Relaxed structures from a DFT study of these cases:
- an O vacancy near the interface of amorphous HfO2 on amorphous InGaZnO4
- an O vacancy with Mg in place of Hf beside it near the interface of amorphous HfO2 on amorphous InGaZnO4

They can include metastable forms and reference structures, such as a clean host or a free molecule. Learned potentials proposed many of the starting structures, and made any amorphous part.

A periodic cell (Ga20Hf39In20MgO159Zn20), relaxed in HSE06:
259
Lattice="11 0 0 0 11 0 0 0 26.3517" pbc="T T T"
O 7.925 1.111 0.034
O 6.03 8.449 0.128
In 1.678 9.365 0.286
O 4.322 5.771 0.397
O 5.174 0.131 0.469
O 3.401 8.329 0.644
Ga 0.788 4.324 0.726
O 10.324 5.592 0.836
Zn 5.166 2.061 1.038
In 9.605 2.057 0.966
O 0.141 7.961 1.167
O 7.655 9.836 1.505
O 7.136 5.398 1.637
Zn 6.868 7.425 1.6
In 4.84 9.594 1.806
In 1.854 1.066 1.937
In 9.648 9.465 1.928
O 0.692 10.301 1.898
O 0.652 2.807 1.97
O 1.767 5.356 2.007
Zn 7.237 0.622 2.096
In 3.572 6.621 2.132
Ga 8.951 5.503 2.175
O 3.588 2.209 2.262
O 8.671 7.415 2.339
O 6.563 2.429 2.376
Ga 0.612 6.783 2.535
O 9.189 3.681 2.618
O 9.201 0.906 2.745
O 5.248 7.759 2.792
O 3.193 10.513 2.752
Zn 6.166 4.222 2.931
Zn 2.97 3.858 2.98
O 1.98 7.84 3.111
O 5.813 10.847 3.405
O 4.503 5.003 3.457
O 10.394 5.924 3.64
Ga 1.708 9.651 3.561
Zn 4.212 0.967 3.748
In 0.028 3.833 3.792
Zn 8.154 2.442 3.865
O 10.114 9.225 3.975
O 1.159 0.576 4.128
O 1.913 3.975 4.613
O 7.456 5.907 4.564
In 8.931 7.534 4.581
In 10.144 0.268 4.653
In 5.565 7.018 4.739
Ga 6.71 10.275 4.89
O 7.071 8.522 5.001
O 6.747 3.157 5.053
O 3.477 6.675 5.125
O 10.097 2.639 5.188
O 8.114 0.508 5.281
O 2.269 9.503 5.329
O 3.673 1.755 5.444
In 3.45 4.693 5.767
Ga 7.125 4.711 5.927
In 1.992 0.521 6.128
Zn 5.417 2.028 6.114
Ga 2.861 8.014 6.174
O 5.793 10.987 6.324
O 5.443 5.377 6.397
O 9.702 7.455 6.549
O 10.956 10.624 6.549
O 4.634 8.35 6.77
Ga 10.56 3.076 6.926
Ga 7.781 0.909 7.084
Zn 0.105 8.722 7.053
O 8.229 4.833 7.382
O 1.656 7.511 7.444
O 0.924 1.896 7.52
O 10.94 4.791 7.468
Ga 4.713 10.034 7.508
O 6.534 2.142 7.702
Ga 9.577 6.084 7.749
Zn 5.382 6.836 7.743
O 9.21 2.105 7.787
O 2.997 4.335 7.816
O 2.962 10.544 7.788
O 8.472 10.564 8.104
Zn 1.551 5.696 8.202
In 10.404 0.409 8.494
O 7.033 7.195 8.671
Zn 2.144 2.651 8.761
In 7.813 3.408 8.934
O 0.344 9.545 9.045
O 5.751 10.301 8.975
In 7.461 9.102 9.147
O 4.047 2.342 9.22
O 4.392 6.168 9.285
Zn 5.664 1.216 9.408
Ga 4.35 4.238 9.377
O 10.011 6.814 9.445
Ga 2.212 9.768 9.392
O 3.752 8.766 9.788
O 6.175 4.336 9.953
O 1.841 5.793 10.152
O 9.174 4.105 10.319
O 7.237 1.902 10.362
O 2.24 0.252 10.452
O 10.133 1.052 10.538
In 6.195 6.433 10.52
Ga 3.121 7.101 10.451
Ga 10.7 8.364 10.468
O 1.311 2.837 10.59
O 8.961 9.416 10.623
O 1.584 8.304 10.934
Ga 9.52 5.817 11.009
O 6.288 8.627 11.116
Ga 4.778 9.732 11.053
O 3.676 3.98 11.153
O 5.101 0.499 11.285
In 3.452 1.755 11.285
In 8.293 0.471 11.361
Ga 1.653 4.452 11.382
Zn 0.73 0.477 11.546
In 10.158 2.895 11.731
O 7.863 6.306 11.659
Zn 6.816 3.234 11.858
O 4.367 6.613 11.898
O 10.878 4.874 12.119
O 10.132 7.468 12.069
In 8.161 8.424 12.336
O 3.731 9.256 12.678
O 0.451 9.929 12.678
O 8.345 2.266 12.795
Ga 4.096 4.945 12.76
Ga 1.835 8.715 12.8
O 0.401 1.815 13.117
O 8.001 10.592 13.147
O 5.677 4.061 13.163
O 2.326 4.177 13.179
O 3.162 1.175 13.336
Zn 5.151 7.867 13.352
Mg 10.963 6.309 13.492
O 1.792 6.999 13.545
O 6.968 7.983 13.877
Zn 10.961 10.985 14.121
Hf 2.023 2.516 14.224
Zn 3.476 10.447 14.291
O 4.244 5.725 14.542
Hf 7.9 1.081 14.623
O 2.001 9.085 14.911
O 9.681 6.067 14.956
Zn 8.01 7.099 15.127
O 6.292 2.434 15.207
Hf 5.513 4.31 15.295
Hf 2.902 7.146 15.274
O 4.633 8.26 15.255
O 9.539 0.239 15.365
O 9.11 2.69 15.561
O 1.154 0.434 15.68
O 3.607 2.99 15.662
O 0.891 2.96 15.805
O 7.131 5.418 15.796
O 6.64 10.997 15.835
O 4.147 10.755 16.062
Hf 9.109 4.563 16.16
O 1.929 5.611 16.212
Hf 5.048 1.442 16.494
Hf 10.592 1.54 16.631
Hf 5.75 9.264 16.598
O 7.593 8.268 16.695
Hf 1.228 9.719 16.78
O 10.768 8.129 17.091
O 2.443 7.94 17.2
Hf 2.142 3.59 17.305
O 5.364 4.325 17.367
O 10.798 4.578 17.371
Hf 0.899 6.527 17.725
O 5.159 7.523 17.829
O 10.562 10.659 17.788
O 8.283 4.689 17.955
Hf 6.602 6.082 18.103
Hf 9.024 8.793 18.095
O 6.068 1.566 18.151
O 9.435 2.08 18.21
O 3.597 2.329 18.174
O 2.382 10.347 18.233
O 1.117 2.134 18.32
O 5.204 9.964 18.535
O 8.018 10.437 18.619
O 2.16 5.123 18.752
Hf 3.612 8.589 18.993
O 8.092 7.223 19.058
Hf 5.257 3.276 19.215
Hf 9.885 3.909 19.209
O 10.637 6.04 19.35
Hf 9.627 0.534 19.537
Hf 2.6 0.932 19.563
O 1.635 7.73 19.6
O 5.782 5.346 19.709
Hf 6.339 0.262 19.794
O 9.995 8.77 19.939
O 4.566 1.325 20.335
O 6.855 2.614 20.267
O 0.474 0.189 20.48
O 8.652 4.834 20.461
Hf 1.375 5.731 20.543
O 2.991 9.983 20.547
O 9.729 2.275 20.65
O 4.243 7.649 20.64
O 4.13 3.871 20.81
O 0.437 4.019 20.757
Hf 9.24 6.766 20.806
O 8.141 0.208 20.939
Hf 0.755 9.161 21
O 2.248 1.987 21.315
O 5.997 9.949 21.457
Hf 4.649 5.771 21.616
Hf 7.607 3.661 21.779
O 0.145 7.023 21.761
Hf 0.353 2.221 21.857
O 7.925 7.841 21.855
O 2.563 6.012 22.078
Hf 4.155 9.278 22.241
Hf 4.124 2.373 22.321
O 6.476 5.27 22.271
Hf 7.903 9.793 22.383
O 2.046 8.758 22.549
O 10.108 9.566 22.525
O 4.055 0.276 22.829
O 8.882 5.538 22.818
O 6.183 2.503 22.906
O 5.05 7.439 23.074
O 8.827 2.811 23.178
O 4.125 4.311 23.222
O 0.597 0.81 23.433
O 0.432 3.388 23.513
Hf 1.499 7.065 23.497
Hf 7.239 6.744 23.561
O 8.527 0.107 23.994
O 7.232 8.794 24.1
O 3.221 2.132 24.282
Hf 9.691 4.412 24.305
Hf 10.408 10.406 24.363
Hf 7.392 1.967 24.499
O 3.947 9.319 24.472
O 6.128 0.339 24.578
O 0.071 6.041 24.563
O 2.912 6.415 24.717
Hf 4.127 0.281 24.877
O 5.872 5.92 24.882
O 0.629 8.642 24.906
Hf 1.179 2.064 24.989
Hf 3.912 4.395 25.184
O 8.492 6.43 25.201
Hf 4.563 7.476 25.295
O 8.102 3.7 25.381
O 5.422 3.156 25.816
Hf 7.285 10.047 25.79
O 10.814 0.757 25.906
O 10.649 3.296 25.922
Hf 10.138 7.276 25.858
O 9.299 9.246 25.869
O 2.17 3.715 25.999
O 2.376 0.405 26.133
Zn 6.719 4.76 26.221

A periodic cell (Ga20Hf39In20MgO159Zn20), relaxed in HSE06:
259
Lattice="11 0 0 0 11 0 0 0 26.3517" pbc="T T T"
O 7.926 1.131 0.033
O 6.031 8.454 0.14
In 1.687 9.375 0.277
O 4.329 5.765 0.402
O 5.199 0.127 0.46
O 3.403 8.331 0.643
Ga 0.785 4.337 0.718
O 10.323 5.601 0.829
Zn 5.182 2.06 1.023
In 9.612 2.062 0.96
O 0.149 7.965 1.164
O 7.662 9.847 1.509
O 7.138 5.399 1.632
Zn 6.871 7.423 1.601
In 4.852 9.591 1.8
In 1.86 1.068 1.912
In 9.655 9.467 1.923
O 0.699 10.306 1.89
O 0.661 2.811 1.961
O 1.769 5.364 2.003
Zn 7.246 0.626 2.108
In 3.575 6.624 2.13
O 3.597 2.207 2.244
Ga 8.954 5.504 2.169
O 8.675 7.416 2.33
O 6.563 2.427 2.376
Ga 0.616 6.792 2.534
O 9.197 3.684 2.614
O 3.203 10.518 2.73
O 9.21 0.915 2.751
O 5.25 7.753 2.798
Zn 2.963 3.856 2.947
Zn 6.172 4.222 2.916
O 1.986 7.843 3.115
O 5.817 10.836 3.41
O 4.506 4.976 3.472
O 10.402 5.925 3.637
Ga 1.734 9.655 3.559
Zn 4.218 0.97 3.734
In 0.035 3.832 3.789
Zn 8.173 2.44 3.863
O 10.118 9.213 3.97
O 1.171 0.548 4.133
O 7.469 5.883 4.532
O 1.925 3.959 4.595
In 8.945 7.518 4.574
In 10.155 0.251 4.654
In 5.576 7.004 4.743
Ga 6.712 10.246 4.887
O 7.081 8.495 5.006
O 6.764 3.12 5.063
O 3.491 6.663 5.119
O 10.108 2.616 5.174
O 8.125 0.458 5.284
O 2.343 9.499 5.32
O 3.691 1.735 5.444
In 3.491 4.666 5.722
Ga 7.142 4.693 5.898
In 2.015 0.489 6.128
Zn 5.433 1.99 6.118
Ga 2.889 7.997 6.178
O 5.808 10.94 6.341
O 5.474 5.377 6.387
O 10.977 10.578 6.55
O 9.704 7.423 6.551
O 4.66 8.304 6.807
Ga 10.566 3.04 6.919
Ga 7.784 0.844 7.083
Zn 0.108 8.682 7.058
O 8.257 4.8 7.341
O 10.97 4.763 7.429
O 1.667 7.487 7.431
O 0.935 1.858 7.506
Ga 4.731 9.992 7.531
O 6.541 2.076 7.708
Ga 9.602 6.037 7.737
O 9.218 2.044 7.755
O 3.04 4.286 7.781
Zn 5.418 6.789 7.787
O 2.977 10.512 7.809
Zn 1.595 5.652 8.148
O 8.477 10.504 8.113
In 10.406 0.362 8.484
Zn 2.178 2.596 8.73
O 7.054 7.132 8.779
In 7.817 3.379 8.886
O 5.763 10.238 9.012
O 0.338 9.494 9.066
O 4.058 2.29 9.232
In 7.486 9.056 9.192
Ga 4.357 4.209 9.345
O 4.384 6.147 9.296
Zn 5.682 1.18 9.428
Ga 2.207 9.729 9.394
O 9.931 6.785 9.456
O 6.178 4.351 9.835
O 3.728 8.719 9.819
O 9.335 4.015 10.129
O 1.832 5.748 10.099
O 7.211 1.971 10.376
Ga 3.106 7.048 10.45
O 2.261 0.159 10.519
O 10.129 0.994 10.525
Ga 10.658 8.315 10.499
O 1.343 2.752 10.557
In 6.203 6.368 10.599
O 8.959 9.438 10.679
Ga 9.512 5.685 10.964
O 1.531 8.219 10.977
O 3.671 3.958 11.125
Ga 4.792 9.666 11.06
O 6.332 8.54 11.166
O 5.134 0.43 11.293
In 3.479 1.702 11.295
Ga 1.696 4.38 11.309
In 8.252 0.562 11.368
Zn 0.71 0.384 11.544
In 10.22 2.844 11.663
O 7.79 5.547 11.812
Zn 6.966 3.451 11.865
O 4.369 6.563 11.898
O 10.926 4.824 12.01
O 9.925 7.349 12.038
In 8.187 8.659 12.485
O 3.745 9.211 12.679
O 0.36 9.832 12.679
O 8.395 2.278 12.786
Ga 4.052 4.902 12.77
Ga 1.839 8.702 12.819
O 0.404 1.744 13.085
O 5.615 4 13.147
O 7.907 10.635 13.147
O 2.3 4.112 13.156
O 3.167 1.144 13.34
Mg 0.052 6.223 13.38
Zn 5.172 7.795 13.374
O 1.822 6.972 13.534
Zn 7.926 5.976 13.782
O 7.04 7.657 13.763
Zn 10.943 10.959 14.111
Hf 1.99 2.46 14.233
Zn 3.511 10.417 14.279
O 4.22 5.699 14.543
O 9.72 5.761 14.649
Hf 7.846 1.087 14.679
O 1.99 9.079 14.878
O 6.17 2.323 15.197
O 4.662 8.24 15.232
O 9.512 0.205 15.346
Hf 5.466 4.235 15.279
Hf 2.905 7.145 15.28
O 7.243 5.07 15.371
O 1.143 0.446 15.648
O 9.027 2.622 15.609
O 3.535 2.952 15.687
O 0.811 2.969 15.776
O 6.638 10.928 15.868
Hf 9.13 4.538 16.084
O 4.093 10.71 16.075
O 1.912 5.632 16.215
Hf 4.962 1.392 16.534
Hf 10.556 1.519 16.626
Hf 5.744 9.214 16.647
Hf 1.208 9.734 16.769
O 7.437 8.126 16.92
O 10.729 8.141 17.09
O 2.4 7.978 17.181
Hf 2.069 3.616 17.293
O 5.449 4.45 17.333
O 10.826 4.6 17.389
Hf 0.882 6.561 17.735
O 8.275 4.9 17.845
O 10.554 10.693 17.779
O 5.018 7.557 17.872
O 6.048 1.611 18.144
Hf 6.626 6.248 18.144
Hf 8.972 8.784 18.116
O 9.425 2.13 18.209
O 3.589 2.398 18.182
O 2.345 10.377 18.234
O 1.106 2.128 18.3
O 5.179 10.014 18.552
O 8.012 10.467 18.617
O 2.15 5.148 18.752
Hf 3.565 8.627 19.003
Hf 5.264 3.364 19.174
Hf 9.867 3.966 19.196
O 8.064 7.289 19.209
O 10.618 6.083 19.363
Hf 9.607 0.567 19.535
Hf 2.583 0.97 19.568
O 1.626 7.749 19.6
O 5.765 5.447 19.719
Hf 6.315 0.305 19.789
O 10.003 8.824 19.939
O 6.837 2.672 20.24
O 4.551 1.351 20.337
O 8.609 4.867 20.423
O 0.449 0.248 20.496
Hf 1.373 5.757 20.539
O 9.69 2.321 20.65
O 2.943 10.032 20.561
O 0.408 4.048 20.727
O 4.222 7.714 20.667
O 4.149 3.909 20.791
O 8.124 0.245 20.94
Hf 9.245 6.773 20.861
Hf 0.735 9.21 21.014
O 2.234 2.041 21.307
O 5.988 9.982 21.467
Hf 4.66 5.81 21.604
Hf 0.33 2.248 21.844
Hf 7.611 3.678 21.767
O 0.156 7.049 21.774
O 7.944 7.879 21.899
O 2.567 6.029 22.069
Hf 4.142 9.302 22.239
Hf 4.125 2.404 22.299
O 6.486 5.293 22.273
Hf 7.88 9.832 22.391
O 10.116 9.6 22.526
O 2.043 8.783 22.559
O 4.04 0.305 22.826
O 8.898 5.558 22.791
O 6.187 2.522 22.888
O 5.058 7.46 23.077
O 8.826 2.836 23.182
O 4.131 4.334 23.208
O 0.587 0.839 23.425
O 0.43 3.417 23.502
Hf 1.506 7.083 23.492
Hf 7.234 6.769 23.563
O 8.526 0.131 23.997
O 7.213 8.822 24.115
O 3.223 2.166 24.277
Hf 9.689 4.438 24.305
Hf 10.405 10.429 24.364
Hf 7.386 1.996 24.497
O 3.952 9.34 24.474
O 6.129 0.365 24.567
O 0.077 6.06 24.564
O 2.92 6.426 24.716
Hf 4.129 0.306 24.864
O 5.87 5.935 24.884
O 0.628 8.659 24.907
Hf 1.179 2.09 24.972
Hf 3.913 4.403 25.169
O 8.502 6.438 25.182
Hf 4.565 7.491 25.292
O 8.101 3.725 25.381
O 5.431 3.157 25.798
Hf 7.275 10.072 25.794
O 10.826 0.776 25.907
O 10.647 3.311 25.912
Hf 10.143 7.294 25.853
O 9.297 9.261 25.869
O 2.169 3.736 25.992
O 2.385 0.419 26.125
Zn 6.709 4.773 26.218

A periodic cell (Ga20Hf39In20MgO159Zn20, charge -1, net moment 1 μB), relaxed in HSE06:
259
Lattice="11 0 0 0 11 0 0 0 26.3517" pbc="T T T"
O 7.922 1.09 0.038
O 6.075 8.429 0.09
In 1.719 9.352 0.243
O 4.357 5.761 0.44
O 5.197 0.108 0.475
Ga 0.857 4.355 0.722
O 3.433 8.313 0.666
In 9.579 2.14 0.929
O 10.386 5.635 0.881
Zn 5.235 2.051 1.019
O 0.183 8.007 1.118
O 7.664 9.813 1.501
Zn 6.97 7.493 1.585
O 7.184 5.424 1.692
In 4.84 9.589 1.814
O 0.74 10.32 1.848
In 1.882 1.054 1.941
In 9.697 9.567 1.876
O 0.753 2.852 1.988
O 1.837 5.39 1.972
Zn 7.279 0.619 2.061
O 3.647 2.157 2.209
Ga 8.996 5.523 2.22
In 3.632 6.623 2.225
O 8.775 7.465 2.305
O 6.632 2.433 2.367
Ga 0.633 6.781 2.447
O 9.237 3.675 2.637
O 9.269 0.864 2.658
O 5.356 7.774 2.77
O 3.198 10.453 2.819
Zn 2.95 3.793 2.887
Zn 6.21 4.222 2.961
O 1.965 7.845 3.092
O 4.494 4.897 3.448
O 5.852 10.861 3.379
O 10.454 5.938 3.622
Ga 1.617 9.628 3.568
Zn 4.231 0.931 3.721
In 0.095 3.86 3.804
Zn 8.162 2.465 3.879
O 10.302 9.298 3.92
O 1.21 0.617 4.102
O 7.641 6.012 4.534
In 9.107 7.606 4.522
In 10.186 0.368 4.613
O 1.986 4.032 4.562
In 5.783 7.23 4.755
Ga 6.836 10.403 4.836
O 3.67 6.859 4.888
O 7.29 8.677 4.95
O 6.745 3.315 5.007
O 8.164 0.696 5.225
O 10.183 2.637 5.184
O 3.725 1.695 5.399
O 2.062 9.446 5.405
In 3.614 4.871 5.534
Ga 7.229 4.843 5.898
In 2.012 0.602 6.103
Zn 5.407 2.172 6.079
Ga 2.987 8.026 6.09
O 5.952 0.099 6.298
O 5.606 5.649 6.286
O 9.897 7.481 6.46
O 10.953 10.708 6.493
O 4.74 8.486 6.66
Zn 0.374 8.755 6.792
Ga 10.611 3.021 6.949
Ga 7.718 0.975 7.1
O 1.804 7.376 7.306
O 0.05 4.741 7.387
O 8.302 4.887 7.388
Ga 4.865 10.148 7.45
O 3.275 4.482 7.528
O 0.99 1.902 7.575
Ga 9.744 6.067 7.588
O 6.462 2.251 7.684
Zn 5.48 6.979 7.734
O 3.113 10.664 7.699
O 9.178 2.15 7.776
O 8.431 10.559 8.022
Zn 1.719 5.578 8.093
In 10.37 0.318 8.427
O 7.088 7.332 8.684
O 0.602 9.461 8.822
In 7.747 3.463 8.929
O 5.73 10.424 9.003
Zn 1.986 2.235 9.17
Ga 4.164 4.533 9.231
O 4.39 6.452 9.219
O 10.202 6.603 9.328
In 7.511 9.222 9.287
Ga 2.363 9.986 9.285
Zn 5.453 1.355 9.517
O 3.9 2.684 9.564
O 6.036 4.513 9.909
O 2.311 5.352 10.078
Ga 10.866 8.261 10.055
O 3.574 8.899 10.116
O 2.109 0.47 10.259
O 7.123 1.961 10.297
O 10.116 0.848 10.361
In 6.227 6.612 10.543
O 9.269 9.032 10.536
Ga 3.063 7.094 10.566
O 8.832 3.951 10.687
Ga 9.502 5.656 10.815
O 1.307 2.726 10.936
O 1.304 7.814 11.109
O 6.446 8.796 11.113
Ga 4.856 9.794 11.237
O 4.919 0.626 11.322
In 8.402 0.836 11.411
O 8.075 6.525 11.502
Zn 0.629 0.624 11.589
In 3.328 1.898 11.587
Ga 1.537 4.396 11.626
Zn 6.851 3.479 11.672
O 4.456 6.677 11.819
O 10.892 5.259 11.936
O 3.272 3.94 12.248
In 8.488 8.417 12.418
O 0.388 9.944 12.631
In 9.772 3.408 12.867
Ga 4.34 5.222 12.905
O 7.838 2.203 12.97
Ga 0.939 8.237 13.04
O 4.297 9.393 12.951
O 8.114 10.557 12.969
O 5.971 4.376 13.103
O 10.64 1.512 13.208
O 2.554 1.02 13.306
O 2.025 6.723 13.539
O 10.214 7.579 13.496
O 0.943 3.849 13.642
Zn 5.615 8.437 13.845
Zn 10.131 10.636 13.869
Mg 0.352 5.747 14.034
O 7.356 7.913 14.029
Zn 3.143 10.324 14.136
Hf 1.325 2.086 14.461
Hf 7.368 0.954 14.614
O 4.382 5.583 14.749
O 1.862 8.835 14.837
O 5.662 2.292 15.12
Zn 8.611 6.991 15.116
Hf 5.911 4.298 15.204
Hf 3.026 7.09 15.326
O 7.683 5.103 15.395
O 8.866 10.827 15.398
O 0.573 0.28 15.547
O 4.747 8.222 15.584
O 8.421 2.333 15.713
O 6.005 10.822 15.716
O 2.804 2.578 15.828
O 10.213 5.917 15.761
O 0.034 2.75 16.007
O 1.84 5.563 16.052
O 3.227 10.809 16.054
Hf 9.295 4.165 16.283
Hf 9.929 1.085 16.55
Hf 4.491 1.277 16.491
Hf 1.358 9.736 16.675
O 7.668 7.774 16.845
Hf 6.033 9.101 16.954
O 10.781 8.218 17.083
O 2.419 7.861 17.221
O 5.642 4.43 17.278
Hf 1.813 3.413 17.444
Hf 0.645 6.401 17.419
O 10.942 4.377 17.69
O 10.321 10.569 17.849
O 5.877 1.522 18.006
O 8.398 4.618 17.975
O 5.269 7.521 18.095
O 3.524 2.368 18.224
Hf 6.76 6.089 18.214
Hf 9.069 8.699 18.177
O 9.371 1.974 18.316
O 7.549 10.045 18.27
O 2.175 10.292 18.39
O 4.939 10.044 18.484
O 2.158 5.152 18.647
O 1.079 2.051 18.71
Hf 3.539 8.545 19.031
Hf 5.27 3.268 19.099
Hf 9.895 3.756 19.339
O 10.622 6.174 19.346
O 8.17 7.185 19.271
Hf 6.279 0.266 19.652
Hf 9.85 0.432 19.679
Hf 2.588 0.882 19.664
O 1.683 7.808 19.745
O 5.871 5.293 19.76
O 10.024 9.082 19.955
O 6.849 2.53 20.163
O 4.573 1.285 20.343
Hf 1.399 5.805 20.384
O 8.679 4.75 20.555
O 3.014 9.945 20.632
O 8.142 0.073 20.67
O 0.618 0.215 20.66
O 4.26 7.619 20.692
O 9.779 2.178 20.782
O 4.238 3.834 20.795
O 0.424 4.082 20.786
Hf 9.284 6.658 20.955
Hf 0.849 9.149 21.063
O 2.316 2.041 21.385
O 6.012 9.967 21.43
Hf 4.667 5.738 21.614
Hf 7.489 3.598 21.736
O 0.167 7.088 21.781
Hf 0.443 2.282 21.904
O 7.956 7.857 21.872
O 2.551 5.948 22.012
Hf 4.151 2.351 22.315
O 6.517 5.265 22.308
Hf 4.212 9.249 22.26
Hf 7.919 9.81 22.325
O 10.093 9.626 22.544
O 2.113 8.713 22.63
O 4.061 0.253 22.847
O 6.177 2.446 22.888
O 8.954 5.675 22.875
O 5.108 7.424 23.111
O 8.722 2.942 23.208
O 4.159 4.303 23.217
O 0.634 0.849 23.47
Hf 1.538 6.991 23.462
O 0.42 3.422 23.559
Hf 7.246 6.782 23.581
O 8.52 0.186 23.942
O 7.271 8.839 24.07
O 3.263 2.139 24.3
Hf 9.694 4.441 24.337
Hf 10.392 10.456 24.36
O 3.985 9.3 24.513
O 6.129 0.36 24.591
Hf 7.356 2.011 24.554
O 0.093 6.051 24.6
O 2.958 6.362 24.703
Hf 4.134 0.271 24.876
O 5.891 5.881 24.903
O 0.617 8.666 24.887
Hf 1.212 2.079 25.029
Hf 3.987 4.385 25.183
O 8.484 6.423 25.26
Hf 4.575 7.449 25.335
O 8.209 3.66 25.54
O 5.539 3.122 25.771
Hf 7.275 10.054 25.776
O 10.803 0.816 25.92
O 10.715 3.349 25.946
Hf 10.153 7.314 25.853
O 9.3 9.29 25.857
O 2.244 3.718 26.01
O 2.387 0.407 26.125
Zn 6.81 4.812 26.255
